Trigonal Ti3TaGe2 from first principles

Ti3TaGe2 was modelled from Ti3TaSn2 (P-3m1; itself a constructed crystal) by replacing Sn by Ge.

Method
r2SCAN: meta-GGA DFT, gave the structure
HSE06: hybrid DFT, relaxed for itself

Computing times, on virtual CPUs of a shared AMD EPYC server
Method | k-points | One run
r2SCAN | 9×9×6 | 39 s on 1 CPU
r2SCAN+SOC | 9×9×6 | 51 s on 1 CPU
HSE06 | 7×7×5 | 47 s on 2 CPUs
One run is the wall time to compute the 6-atom cell from scratch, at fixed geometry with those k-points, plus any analysis of its bands, orbitals and charges, which differs between methods.

The plasma energy is the unscreened one, from the bands' slopes on the Fermi surface, which was sampled on a fine grid of its own, and not on the k-mesh. It is not the plasmon's energy, which is shifted by transitions between bands. Among metals that have been measured, Drude fits to optical data mostly come within 10% of such values for simple and noble metals. They are up to about 40% lower for transition metals and their compounds, and lower still for strongly correlated ones. The mean over directions is a root mean square, and can be far from the value in any one direction: here the values in the basal plane and along c differ by a factor of up to 1.8. Spin-orbit coupling can matter with Ta: in tests on metals with 5d elements, it lowered the plasma energy by 5% typically and 17% at most. The resistivity is only the part that phonons cause in a perfect, ordered crystal, by the Boltzmann equation with harmonic phonons and no thermal expansion. In tests, half of 74 compounds measured 1.1 to 2 times r2SCAN's value, or 1.2 to 2.1 times PBEsol's, in part from their defects. A quarter measured more, carbides often several times as much, and a few about a third less than was computed. Spin-orbit coupling is left out, and can matter with Ta: in tests with Ta, W, Re, Ir and Pt, leaving it out put the resistivity 4 to 36% low. The mean over directions is the inverse of the mean conductivity, and is near a polycrystal's value. HSE06 tends to make a metal's bands too wide and its moments too large, so a GGA is often nearer to measurement.

Structure
data_Ti3TaGe2
_symmetry_space_group_name_H-M 'P-3m1'
_symmetry_Int_Tables_number 164
_cell_length_a 4.496
_cell_length_b 4.496
_cell_length_c 5.42
_cell_angle_alpha 90
_cell_angle_beta 90
_cell_angle_gamma 120
loop_
_atom_site_label
_atom_site_fract_x
_atom_site_fract_y
_atom_site_fract_z
Ti1 0 0 0
Ti2 0.3333 0.6667 0.2801
Ge1 0.6667 0.3333 0.2336
Ta1 0 0 0.5

Properties
Property | r2SCAN | HSE06
Formation energy (eV/atom) | −0.538 | −0.551
Volume per atom (Å³) | 15.82 | 15.70
Resistivity from phonons at 300 K (mean over directions), in μΩ cm | 47.8 | n/a
Drude plasma energy (mean over directions), in eV | 3.18 | n/a

It has no band gap in r2SCAN, and the states at the Fermi level are mainly Ti d. It has none in HSE06 either.

Stability
At 0 K, r2SCAN finds no imaginary vibration in a supercell of 108 atoms.